Relaxed structures: Pm-3m NiAl(111) on P-31m SrSb2O6(10-11)

8 cells of NiAl(111) on 3 of SrSb2O6(10-11), with [12-3] along [1-10-1]; the film is strained by +0.6% and −1.9% in the plane and +0.5% along its normal. The learned potential PET-MAD placed the film on the substrate, for up to three pairs of terminations. DFT then relaxed up to 6 Å on each side of the interface, with the rest of the substrate held and the rest of the film rigid, and the same atoms of each slab alone.

The interface (56 Al, 56 Ni, 108 O, 36 Sb and 18 Sr atoms), relaxed in r2SCAN+rVV10:
274
Lattice="-7.9291 -7.0393 0 7.9291 -7.0393 0 0 0 44.8" pbc="T T F"
O -1.557 -10.964 6.557
O -3.147 -6.694 6.595
O 2.139 -6.694 6.595
O 7.425 -6.694 6.595
O -4.2 -3.925 6.557
O 1.086 -3.925 6.557
Sb -0.042 -12.051 7.25
Sb -2.685 -5.012 7.25
Sb 2.601 -5.012 7.25
O 0.985 -10.312 7.286
O -1.658 -3.272 7.286
O 3.628 -3.272 7.286
Sr -5.14 -7.872 7.613
Sr 0.146 -7.872 7.613
Sr 5.432 -7.872 7.613
O -6.207 -5.61 7.982
O -0.921 -5.61 7.982
O 4.365 -5.61 7.982
Sb -2.625 -10.889 8.208
Sb 2.661 -10.888 8.208
Sb 0.018 -3.849 8.208
O -1.986 -9.036 8.649
O 3.3 -9.036 8.649
O 0.657 -1.996 8.649
O -1.018 -11.865 8.941
O -3.661 -4.826 8.941
O 1.625 -4.826 8.941
O -4.3 -7.923 9.966
O 0.986 -7.923 9.966
O 6.272 -7.923 9.966
O -3.327 -10.7 10.077
O 1.959 -10.7 10.077
O -0.684 -3.661 10.077
Sb -2.642 -8.887 10.535
Sb 2.644 -8.887 10.535
Sb 0.001 -1.848 10.535
O -6.942 -7.181 10.851
O -1.656 -7.181 10.851
O 3.63 -7.181 10.851
Sr 0.021 -11.896 11.18
Sr -2.623 -4.856 11.18
Sr 2.663 -4.856 11.18
O -0.996 -9.596 11.422
O 4.29 -9.596 11.422
O 1.647 -2.557 11.422
Sb -5.286 -7.893 11.709
Sb 0 -7.893 11.709
Sb 5.286 -7.893 11.709
O -4.636 -6.059 12.148
O 0.651 -6.059 12.148
O 5.937 -6.059 12.148
O -3.639 -8.864 12.278
O 1.647 -8.864 12.278
O -0.996 -1.824 12.278
O 0.996 -11.976 13.459
O -1.647 -4.937 13.459
O 3.639 -4.937 13.459
O -5.937 -7.742 13.588
O -0.651 -7.741 13.588
O 4.635 -7.741 13.588
Sb -5.286 -5.908 14.027
Sb 0 -5.908 14.027
Sb 5.286 -5.908 14.027
O -1.647 -11.243 14.315
O -4.29 -4.204 14.315
O 0.996 -4.204 14.315
Sr -2.643 -8.931 14.607
Sr 2.643 -8.931 14.607
Sr 0 -1.892 14.607
O -3.639 -6.619 14.899
O 1.647 -6.619 14.899
O 6.933 -6.619 14.899
Sb 0 -11.955 15.187
Sb -2.643 -4.915 15.187
Sb 2.643 -4.915 15.187
O 0.651 -10.121 15.626
O -1.992 -3.082 15.626
O 3.294 -3.082 15.626
O -6.282 -5.887 15.755
O -0.996 -5.886 15.755
O 4.29 -5.886 15.755
O -1.647 -8.999 16.937
O 3.639 -8.999 16.937
O 0.996 -1.96 16.937
O -0.651 -11.804 17.066
O -3.294 -4.764 17.066
O 1.992 -4.764 17.066
Sb 0 -9.97 17.505
Sb -2.643 -2.931 17.505
Sb 2.643 -2.931 17.505
O -4.29 -8.266 17.793
O 0.996 -8.266 17.793
O 6.282 -8.266 17.793
Sr -5.286 -5.954 18.085
Sr 0 -5.954 18.085
Sr 5.286 -5.954 18.085
O -3.639 -10.681 18.377
O 1.647 -10.681 18.377
O -0.996 -3.642 18.377
Sb -2.643 -8.978 18.664
Sb 2.643 -8.978 18.664
Sb 0 -1.938 18.664
O -7.279 -7.144 19.103
O -1.992 -7.144 19.103
O 3.294 -7.144 19.103
O -0.996 -9.949 19.233
O 4.29 -9.949 19.233
O 1.647 -2.909 19.233
O -4.29 -6.022 20.414
O 0.996 -6.022 20.414
O 6.282 -6.022 20.414
O -3.294 -8.826 20.544
O 1.993 -8.826 20.544
O -0.651 -1.787 20.544
Sb 0 -14.032 20.983
Sb -2.643 -6.993 20.983
Sb 2.643 -6.993 20.983
O 0.986 -12.305 21.275
O -1.674 -5.294 21.286
O 3.633 -5.272 21.307
Sr -2.577 -2.959 21.699
Sr 2.668 -2.945 21.705
Sr 0.112 -9.955 21.782
O -1.015 -7.732 21.816
O -6.307 -7.667 21.922
O 4.26 -7.671 21.947
Sb -0.028 -6.043 22.114
Sb 5.306 -5.952 22.144
Sb -5.286 -5.933 22.137
O 0.595 -4.227 22.581
O -1.891 -11.204 22.651
O -3.688 -7.005 22.669
O 1.598 -7.044 22.657
O 6.906 -7.022 22.68
O -4.551 -4.166 22.689
O -0.681 -6.019 23.994
O -5.934 -5.814 24.009
O 4.732 -5.818 24.021
O 1.157 -9.913 24.119
O -4.153 -10.016 24.21
O -1.609 -3.255 24.247
Sb 0.09 -4.27 24.512
Sb -2.428 -11.114 24.588
Sb 2.613 -11.021 24.574
Sr 2.88 -7.224 24.669
O -1.627 -9.351 24.81
O 0.989 -2.541 24.777
Sr 0.178 -0.255 24.786
Sr -3.038 -7.292 24.912
O 3.815 -9.492 25
O 1.841 -4.93 25.17
O -0.916 -12.055 25.518
O -3.794 -4.93 25.638
Sb 2.59 -3.108 25.855
Sb -2.455 -2.937 26.031
O -5.193 -8.054 26.055
O 6.094 -8.057 26.059
O 4.422 -4.242 26.238
Sb -0.24 -9.098 26.349
O -0.588 -4.423 26.339
O 1.585 -8.098 26.44
O 1.811 -11.534 26.482
Al 0.05 -11.798 27.015
Al -4.544 -5.03 27.266
Al -5.621 -7.706 27.739
Al 6.163 -7.517 27.734
Al 0.253 -4.482 27.858
Al 2.212 -7.68 27.991
Al -1.723 -7.62 27.997
Al 4.395 -4.452 27.954
Ni 2.244 -3.158 28.537
Ni 0.274 -13.649 28.695
Ni -1.831 -3.057 28.73
Ni -1.607 -10.142 28.819
Ni -3.751 -6.615 28.822
Ni 2.21 -10.198 28.91
Ni 4.223 -6.641 28.899
Ni 0.231 -6.59 29.029
Al 0.227 -1.917 29.29
Al -3.664 -8.989 29.378
Al 4.162 -8.966 29.437
Al -1.646 -12.462 29.468
Al -1.803 -5.383 29.474
Al 2.254 -5.409 29.474
Al 0.268 -8.927 29.59
Al -5.742 -5.473 29.595
Ni -5.699 -7.841 30.217
Ni 0.264 -11.29 30.342
Ni 6.196 -7.781 30.252
Ni -3.756 -4.25 30.284
Ni 0.227 -4.201 30.264
Ni 4.232 -4.242 30.339
Ni -1.755 -7.736 30.411
Ni 2.23 -7.734 30.409
Al 2.227 -3.063 31.094
Al -1.757 -3.046 31.133
Al 0.256 -13.646 31.156
Al -1.72 -10.082 31.202
Al 2.227 -10.081 31.229
Al -3.756 -6.572 31.211
Al 4.232 -6.567 31.238
Al 0.241 -6.536 31.297
Ni -3.728 -8.921 31.923
Ni 0.248 -1.885 31.873
Ni -1.711 -12.418 31.967
Ni 0.251 -8.883 32.032
Ni 4.211 -8.897 31.958
Ni -5.718 -5.354 32.039
Ni -1.758 -5.364 31.972
Ni 2.243 -5.355 31.989
Al 0.238 -11.23 32.837
Al -5.712 -7.735 32.797
Al 6.211 -7.731 32.808
Al -3.714 -4.185 32.818
Al 0.242 -4.175 32.814
Al 4.216 -4.188 32.833
Al -1.754 -7.713 32.855
Al 2.24 -7.707 32.863
Ni 0.248 -13.569 33.658
Ni -1.735 -10.05 33.658
Ni 2.23 -10.05 33.658
Ni -3.717 -6.53 33.658
Ni 0.248 -6.53 33.658
Ni 4.212 -6.53 33.658
Ni -1.735 -3.01 33.658
Ni 2.23 -3.01 33.658
Al -1.736 -12.381 34.508
Al -3.718 -8.861 34.508
Al 0.246 -8.861 34.508
Al 4.211 -8.861 34.508
Al -5.701 -5.342 34.508
Al -1.736 -5.341 34.508
Al 2.228 -5.341 34.508
Al 0.246 -1.822 34.508
Ni 0.246 -11.195 35.306
Ni -5.701 -7.675 35.306
Ni -1.736 -7.675 35.306
Ni 2.228 -7.675 35.306
Ni 6.193 -7.675 35.306
Ni -3.719 -4.155 35.306
Ni 0.246 -4.155 35.306
Ni 4.21 -4.155 35.306
Al 0.246 -13.527 36.103
Al -1.736 -10.007 36.103
Al 2.228 -10.007 36.103
Al -3.718 -6.488 36.103
Al 0.246 -6.488 36.103
Al 4.211 -6.488 36.103
Al -1.736 -2.968 36.103
Al 2.228 -2.968 36.103
Ni -1.735 -12.333 37.005
Ni -3.717 -8.814 37.005
Ni 0.247 -8.814 37.005
Ni 4.212 -8.814 37.005
Ni -5.7 -5.294 37.005
Ni -1.735 -5.294 37.005
Ni 2.229 -5.294 37.005
Ni 0.247 -1.774 37.005
Al 0.247 -11.155 37.85
Al -5.7 -7.635 37.85
Al -1.736 -7.635 37.85
Al 2.229 -7.635 37.85
Al 6.193 -7.635 37.85
Al -3.718 -4.116 37.85
Al 0.247 -4.116 37.85
Al 4.211 -4.116 37.85
Ni 0.248 -13.482 38.37
Ni -1.735 -9.962 38.37
Ni 2.23 -9.962 38.37
Ni -3.717 -6.443 38.37
Ni 0.248 -6.443 38.37
Ni 4.212 -6.443 38.37
Ni -1.734 -2.923 38.37
Ni 2.23 -2.923 38.37

The strained slab of Pm-3m NiAl(111) alone (56 Al and 56 Ni atoms), relaxed in r2SCAN+rVV10:
112
Lattice="-7.9291 -7.0393 0 7.9291 -7.0393 0 0 0 24" pbc="T T F"
Al 0.028 -11.495 6.751
Al -5.919 -7.975 6.751
Al -1.955 -7.976 6.751
Al 2.01 -7.975 6.751
Al 5.974 -7.975 6.751
Al -3.937 -4.456 6.751
Al 0.028 -4.456 6.751
Al 3.992 -4.456 6.751
Ni 0.028 -13.848 7.608
Ni -1.955 -10.328 7.608
Ni 2.01 -10.328 7.608
Ni -3.937 -6.808 7.608
Ni 0.028 -6.808 7.608
Ni 3.992 -6.808 7.608
Ni -1.955 -3.288 7.608
Ni 2.01 -3.288 7.608
Al -3.937 -9.136 8.275
Al 0.028 -9.136 8.275
Al 3.992 -9.136 8.275
Al -5.919 -5.616 8.276
Al -1.955 -5.616 8.275
Al 2.01 -5.616 8.275
Al 5.974 -5.616 8.275
Al 0.028 -2.097 8.275
Ni 0.028 -11.468 9.194
Ni -5.919 -7.948 9.194
Ni -1.955 -7.948 9.194
Ni 2.01 -7.948 9.194
Ni 5.974 -7.948 9.194
Ni -3.937 -4.428 9.194
Ni 0.028 -4.429 9.194
Ni 3.992 -4.428 9.194
Al 0.028 -13.794 10.023
Al -1.954 -10.275 10.023
Al 2.01 -10.275 10.023
Al -3.937 -6.755 10.023
Al 0.028 -6.755 10.023
Al 3.992 -6.755 10.023
Al -1.954 -3.235 10.023
Al 2.01 -3.235 10.023
Ni -3.937 -9.076 10.817
Ni 0.028 -9.076 10.818
Ni 3.992 -9.076 10.818
Ni -5.919 -5.557 10.818
Ni -1.954 -5.557 10.818
Ni 2.01 -5.557 10.818
Ni 5.975 -5.557 10.818
Ni 0.028 -2.037 10.818
Al 0.028 -11.417 11.675
Al -5.919 -7.897 11.675
Al -1.954 -7.897 11.675
Al 2.01 -7.897 11.675
Al 5.975 -7.897 11.675
Al -3.937 -4.378 11.675
Al 0.028 -4.378 11.676
Al 3.993 -4.378 11.675
Ni 0.029 -13.755 12.499
Ni -1.954 -10.235 12.499
Ni 2.011 -10.235 12.499
Ni -3.936 -6.716 12.499
Ni 0.029 -6.716 12.499
Ni 3.993 -6.716 12.499
Ni -1.954 -3.196 12.499
Ni 2.011 -3.196 12.499
Al -3.937 -9.047 13.35
Al 0.027 -9.047 13.35
Al 3.992 -9.047 13.35
Al -5.92 -5.527 13.35
Al -1.955 -5.527 13.35
Al 2.01 -5.527 13.35
Al 5.974 -5.527 13.35
Al 0.027 -2.007 13.35
Ni 0.027 -11.38 14.148
Ni -5.92 -7.86 14.148
Ni -1.956 -7.861 14.148
Ni 2.009 -7.86 14.148
Ni 5.974 -7.86 14.148
Ni -3.938 -4.341 14.148
Ni 0.027 -4.341 14.148
Ni 3.991 -4.341 14.148
Al 0.027 -13.712 14.945
Al -1.955 -10.193 14.945
Al 2.009 -10.193 14.945
Al -3.938 -6.673 14.945
Al 0.027 -6.673 14.945
Al 3.992 -6.673 14.945
Al -1.955 -3.154 14.945
Al 2.009 -3.154 14.945
Ni -3.936 -8.999 15.847
Ni 0.028 -8.999 15.847
Ni 3.993 -8.999 15.847
Ni -5.919 -5.48 15.847
Ni -1.954 -5.479 15.847
Ni 2.01 -5.479 15.847
Ni 5.975 -5.479 15.847
Ni 0.028 -1.96 15.847
Al 0.028 -11.341 16.692
Al -5.919 -7.821 16.692
Al -1.955 -7.821 16.692
Al 2.01 -7.821 16.692
Al 5.974 -7.821 16.692
Al -3.937 -4.301 16.692
Al 0.028 -4.301 16.692
Al 3.992 -4.301 16.692
Ni 0.029 -13.668 17.212
Ni -1.953 -10.148 17.212
Ni 2.011 -10.148 17.212
Ni -3.936 -6.628 17.212
Ni 0.029 -6.628 17.212
Ni 3.993 -6.628 17.212
Ni -1.953 -3.108 17.212
Ni 2.011 -3.108 17.212

The interface (56 Al, 56 Ni, 108 O, 36 Sb and 18 Sr atoms), relaxed in r2SCAN+rVV10:
274
Lattice="-7.9291 -7.0393 0 7.9291 -7.0393 0 0 0 44.8" pbc="T T F"
O -1.557 -10.964 6.589
O -3.147 -6.694 6.627
O 2.139 -6.694 6.627
O 7.425 -6.694 6.627
O -4.2 -3.925 6.589
O 1.086 -3.925 6.589
Sb -0.042 -12.051 7.282
O 0.985 -10.312 7.318
Sb -2.685 -5.012 7.282
Sb 2.601 -5.012 7.282
O -1.658 -3.272 7.318
O 3.628 -3.272 7.318
Sr -5.14 -7.872 7.645
Sr 0.146 -7.872 7.645
Sr 5.432 -7.872 7.645
O -6.207 -5.61 8.014
O -0.921 -5.61 8.014
O 4.365 -5.61 8.014
Sb -2.625 -10.889 8.24
Sb 2.661 -10.888 8.24
Sb 0.018 -3.849 8.24
O -1.986 -9.036 8.681
O 3.3 -9.036 8.681
O 0.657 -1.996 8.681
O -1.018 -11.865 8.973
O -3.661 -4.826 8.973
O 1.625 -4.826 8.973
O -4.3 -7.923 9.998
O 0.986 -7.923 9.998
O 6.272 -7.923 9.998
O -3.327 -10.7 10.109
O 1.959 -10.7 10.109
O -0.684 -3.661 10.109
Sb -2.642 -8.887 10.567
Sb 2.644 -8.887 10.567
Sb 0.001 -1.848 10.567
O -6.942 -7.181 10.883
O -1.656 -7.181 10.883
O 3.63 -7.181 10.883
Sr 0.021 -11.896 11.212
Sr -2.623 -4.856 11.212
Sr 2.663 -4.856 11.212
O -0.996 -9.596 11.454
O 4.29 -9.596 11.454
O 1.647 -2.557 11.454
Sb -5.286 -7.893 11.741
Sb 0 -7.893 11.741
Sb 5.286 -7.893 11.741
O -4.636 -6.059 12.18
O 0.651 -6.059 12.18
O 5.937 -6.059 12.18
O -3.639 -8.864 12.31
O 1.647 -8.864 12.31
O -0.996 -1.824 12.31
O 0.996 -11.976 13.491
O -1.647 -4.937 13.491
O 3.639 -4.937 13.491
O -5.937 -7.742 13.62
O -0.651 -7.741 13.62
O 4.635 -7.741 13.62
Sb -5.286 -5.908 14.059
Sb 0 -5.908 14.059
Sb 5.286 -5.908 14.059
O -1.647 -11.243 14.347
O -4.29 -4.204 14.347
O 0.996 -4.204 14.347
Sr -2.643 -8.931 14.639
Sr 2.643 -8.931 14.639
Sr 0 -1.892 14.639
O -3.639 -6.619 14.931
O 1.647 -6.619 14.931
O 6.933 -6.619 14.931
Sb 0 -11.955 15.219
Sb -2.643 -4.915 15.219
Sb 2.643 -4.915 15.219
O 0.651 -10.121 15.658
O -1.992 -3.082 15.658
O 3.294 -3.082 15.658
O -6.282 -5.887 15.787
O -0.996 -5.886 15.787
O 4.29 -5.886 15.787
O -1.647 -8.999 16.969
O 3.639 -8.999 16.969
O 0.996 -1.96 16.969
O -0.651 -11.804 17.098
O -3.294 -4.764 17.098
O 1.992 -4.764 17.098
Sb 0 -9.97 17.537
Sb -2.643 -2.931 17.537
Sb 2.643 -2.931 17.537
O -4.29 -8.266 17.825
O 0.996 -8.266 17.825
O 6.282 -8.266 17.825
Sr -5.286 -5.954 18.117
Sr 0 -5.954 18.117
Sr 5.286 -5.954 18.117
O -3.639 -10.681 18.409
O 1.647 -10.681 18.409
O -0.996 -3.642 18.409
Sb -2.643 -8.978 18.696
Sb 2.643 -8.978 18.696
Sb 0 -1.938 18.696
O -7.279 -7.144 19.135
O -1.992 -7.144 19.135
O 3.294 -7.144 19.135
O -0.996 -9.949 19.265
O 4.29 -9.949 19.265
O 1.647 -2.909 19.265
O -4.29 -6.022 20.446
O 0.996 -6.022 20.446
O 6.282 -6.022 20.446
O -3.294 -8.826 20.576
O 1.993 -8.826 20.576
O -0.651 -1.787 20.576
Sb 0 -14.032 21.015
Sb -2.643 -6.993 21.015
Sb 2.643 -6.993 21.015
O 0.968 -12.309 21.348
O -1.665 -5.289 21.302
O 3.624 -5.277 21.333
Sr -2.65 -2.959 21.628
Sr 2.698 -2.91 21.742
Sr 0.044 -9.992 21.752
O -6.281 -7.66 21.901
O -1.019 -7.697 21.926
O 4.285 -7.699 21.878
Sb 0.004 -5.986 22.126
Sb -5.285 -5.953 22.183
Sb 5.275 -5.995 22.184
O 0.672 -4.158 22.469
O -1.938 -11.263 22.723
O 3.216 -11.157 22.665
O -3.649 -6.964 22.73
O 1.615 -7.032 22.703
O 6.901 -7.007 22.718
O -1.506 -2.917 23.924
O -0.496 -5.816 24.005
O -4.094 -10.017 24.148
O -5.848 -5.877 24.102
O 4.58 -5.9 24.064
O 1.022 -10.116 24.42
Sb 0.178 -3.948 24.379
O 1.176 -2.254 24.438
Sb -2.562 -11.184 24.638
Sb 2.714 -11.096 24.639
O 3.645 -9.362 24.779
O -1.566 -9.453 24.863
Sr -7.839 -7.101 24.87
Sr -2.431 -7.045 24.873
Sr 2.492 -7.062 24.974
O 1.841 -4.628 25.215
O -3.405 -4.716 25.268
O -1.055 -12.046 25.541
Sb -2.522 -2.942 25.647
Sb 2.675 -2.819 25.788
Sb -0.092 -9.834 26.134
O -0.809 -4.136 26.058
O 0.457 -7.859 26.394
O 4.373 -4.109 26.447
O 2.261 -11.527 26.535
O -3.719 -8.074 26.613
O -0.315 -1.17 26.977
Ni -0.575 -11.87 27.562
Ni -4.161 -5.145 27.603
Ni 5.738 -8.698 27.708
Ni -2.276 -8.634 27.737
Ni 3.35 -5.256 27.738
Ni -0.428 -4.968 27.709
Ni 1.405 -1.76 27.748
Ni 1.763 -8.611 27.76
Al -0.301 -7.33 28.068
Al 1.695 -11.005 28.198
Al -2.646 -10.942 28.169
Al -4.425 -7.493 28.168
Al 3.696 -7.458 28.37
Al 7.551 -7.159 28.388
Al 1.537 -3.958 28.504
Al -2.377 -3.9 28.544
Ni -0.441 -9.714 29.111
Ni -2.378 -6.281 29.12
Ni 3.564 -9.714 29.224
Ni 1.577 -6.265 29.208
Ni -6.296 -6.231 29.227
Ni 5.551 -6.16 29.213
Ni -4.45 -9.739 29.33
Ni -0.413 -2.719 29.379
Al -0.383 -12.017 29.959
Al -2.401 -8.567 30.033
Al -4.333 -5.052 29.99
Al 1.573 -8.565 30.054
Al 5.549 -8.506 30.074
Al -0.412 -5.071 30.068
Al 3.532 -5.044 30.066
Al 1.559 -1.479 30.077
Ni -2.416 -10.891 30.811
Ni 1.588 -10.894 30.782
Ni -4.357 -7.37 30.832
Ni -0.408 -7.387 30.782
Ni 3.555 -7.349 30.908
Ni 7.518 -7.329 30.874
Ni -2.397 -3.807 30.937
Ni 1.549 -3.826 30.945
Al -4.364 -9.701 31.731
Al -0.407 -9.72 31.655
Al 3.538 -9.701 31.699
Al -6.342 -6.165 31.685
Al -2.378 -6.197 31.663
Al 1.552 -6.197 31.695
Al 5.54 -6.163 31.69
Al -0.414 -2.635 31.751
Ni -0.407 -12.039 32.462
Ni -2.371 -8.52 32.48
Ni 1.555 -8.529 32.499
Ni 5.526 -8.506 32.515
Ni -4.358 -5.008 32.477
Ni -0.413 -4.983 32.509
Ni 3.548 -5.013 32.508
Ni 1.585 -1.463 32.506
Al -2.389 -10.853 33.349
Al 1.575 -10.853 33.349
Al -4.372 -7.333 33.349
Al -0.407 -7.333 33.349
Al 3.557 -7.333 33.349
Al 7.522 -7.333 33.349
Al -2.389 -3.813 33.349
Al 1.575 -3.813 33.349
Ni -4.371 -9.664 34.186
Ni -0.406 -9.664 34.186
Ni 3.558 -9.664 34.186
Ni -6.353 -6.145 34.186
Ni -2.388 -6.145 34.186
Ni 1.576 -6.145 34.186
Ni 5.541 -6.145 34.186
Ni -0.406 -2.625 34.186
Al -0.405 -11.996 35.003
Al -2.388 -8.476 35.003
Al 1.577 -8.476 35.003
Al 5.541 -8.476 35.003
Al -4.37 -4.956 35.003
Al -0.405 -4.956 35.003
Al 3.559 -4.956 35.003
Al 1.577 -1.437 35.003
Ni -2.39 -10.804 35.804
Ni 1.575 -10.804 35.804
Ni -4.372 -7.284 35.804
Ni -0.407 -7.284 35.804
Ni 3.557 -7.284 35.804
Ni 7.522 -7.284 35.804
Ni -2.39 -3.764 35.804
Ni 1.575 -3.764 35.804
Al -4.373 -9.624 36.734
Al -0.408 -9.624 36.734
Al 3.556 -9.624 36.734
Al -6.355 -6.105 36.734
Al -2.39 -6.105 36.734
Al 1.574 -6.105 36.734
Al 5.539 -6.105 36.734
Al -0.408 -2.585 36.734
Ni -0.407 -11.96 37.43
Ni -2.389 -8.441 37.43
Ni 1.575 -8.44 37.43
Ni 5.54 -8.441 37.43
Ni -4.372 -4.921 37.43
Ni -0.407 -4.921 37.43
Ni 3.557 -4.921 37.43
Ni 1.575 -1.401 37.43
Al -2.392 -10.783 38.251
Al 1.573 -10.783 38.251
Al -4.374 -7.263 38.251
Al -0.409 -7.263 38.251
Al 3.555 -7.263 38.251
Al 7.52 -7.263 38.251
Al -2.391 -3.744 38.251
Al 1.573 -3.744 38.251

The strained slab of Pm-3m NiAl(111) alone (56 Al and 56 Ni atoms), relaxed in r2SCAN+rVV10:
112
Lattice="-7.9291 -7.0393 0 7.9291 -7.0393 0 0 0 24" pbc="T T F"
Ni -0.418 -12.083 6.773
Ni -2.4 -8.563 6.773
Ni 1.564 -8.563 6.773
Ni 5.528 -8.563 6.773
Ni -4.383 -5.043 6.773
Ni -0.418 -5.043 6.773
Ni 3.546 -5.043 6.773
Ni 1.564 -1.523 6.773
Al -2.401 -10.883 7.288
Al 1.564 -10.883 7.288
Al -4.383 -7.364 7.288
Al -0.418 -7.363 7.289
Al 3.546 -7.364 7.289
Al 7.511 -7.364 7.289
Al -2.401 -3.844 7.289
Al 1.564 -3.844 7.289
Ni -4.383 -9.704 8.121
Ni -0.418 -9.704 8.121
Ni 3.546 -9.704 8.121
Ni -6.365 -6.185 8.121
Ni -2.4 -6.185 8.121
Ni 1.564 -6.185 8.121
Ni 5.529 -6.185 8.121
Ni -0.418 -2.665 8.122
Al -0.418 -12.021 9.043
Al -2.4 -8.502 9.043
Al 1.564 -8.502 9.043
Al 5.529 -8.502 9.043
Al -4.383 -4.982 9.043
Al -0.418 -4.982 9.043
Al 3.546 -4.982 9.043
Al 1.564 -1.462 9.043
Ni -2.4 -10.831 9.826
Ni 1.564 -10.831 9.826
Ni -4.382 -7.311 9.826
Ni -0.418 -7.312 9.826
Ni 3.547 -7.311 9.826
Ni 7.511 -7.312 9.826
Ni -2.4 -3.792 9.826
Ni 1.564 -3.792 9.826
Al -4.382 -9.65 10.645
Al -0.418 -9.65 10.645
Al 3.547 -9.65 10.645
Al -6.365 -6.13 10.645
Al -2.4 -6.13 10.645
Al 1.564 -6.13 10.645
Al 5.529 -6.13 10.645
Al -0.418 -2.61 10.645
Ni -0.417 -11.979 11.476
Ni -2.399 -8.459 11.476
Ni 1.565 -8.459 11.476
Ni 5.529 -8.459 11.477
Ni -4.382 -4.939 11.476
Ni -0.418 -4.939 11.476
Ni 3.547 -4.939 11.477
Ni 1.565 -1.42 11.477
Al -2.4 -10.797 12.31
Al 1.565 -10.797 12.31
Al -4.382 -7.278 12.31
Al -0.417 -7.278 12.31
Al 3.547 -7.278 12.31
Al 7.512 -7.278 12.31
Al -2.4 -3.758 12.31
Al 1.565 -3.758 12.31
Ni -4.381 -9.609 13.148
Ni -0.417 -9.609 13.148
Ni 3.548 -9.609 13.148
Ni -6.363 -6.089 13.148
Ni -2.399 -6.089 13.148
Ni 1.566 -6.089 13.148
Ni 5.53 -6.089 13.148
Ni -0.417 -2.57 13.148
Al -0.416 -11.94 13.964
Al -6.363 -8.421 13.964
Al -2.398 -8.421 13.964
Al 1.566 -8.421 13.964
Al 5.531 -8.421 13.964
Al -4.38 -4.901 13.964
Al -0.416 -4.901 13.964
Al 3.549 -4.901 13.964
Ni -2.4 -10.749 14.765
Ni 1.564 -10.749 14.765
Ni -4.382 -7.229 14.765
Ni -0.418 -7.229 14.765
Ni 3.547 -7.229 14.765
Ni 7.511 -7.229 14.765
Ni -2.4 -3.709 14.765
Ni 1.564 -3.709 14.765
Al -4.383 -9.569 15.695
Al -0.419 -9.569 15.695
Al 3.546 -9.569 15.695
Al -6.366 -6.05 15.695
Al -2.401 -6.05 15.695
Al 1.563 -6.05 15.695
Al 5.528 -6.05 15.695
Al -0.419 -2.53 15.695
Ni -0.418 -11.905 16.391
Ni -6.364 -8.385 16.391
Ni -2.4 -8.385 16.391
Ni 1.565 -8.385 16.391
Ni 5.529 -8.385 16.391
Ni -4.382 -4.866 16.391
Ni -0.418 -4.866 16.391
Ni 3.547 -4.866 16.391
Al -2.402 -10.728 17.212
Al 1.562 -10.728 17.212
Al -4.384 -7.208 17.212
Al -0.42 -7.208 17.212
Al 3.545 -7.208 17.212
Al 7.509 -7.208 17.212
Al -2.402 -3.689 17.212
Al 1.562 -3.689 17.212
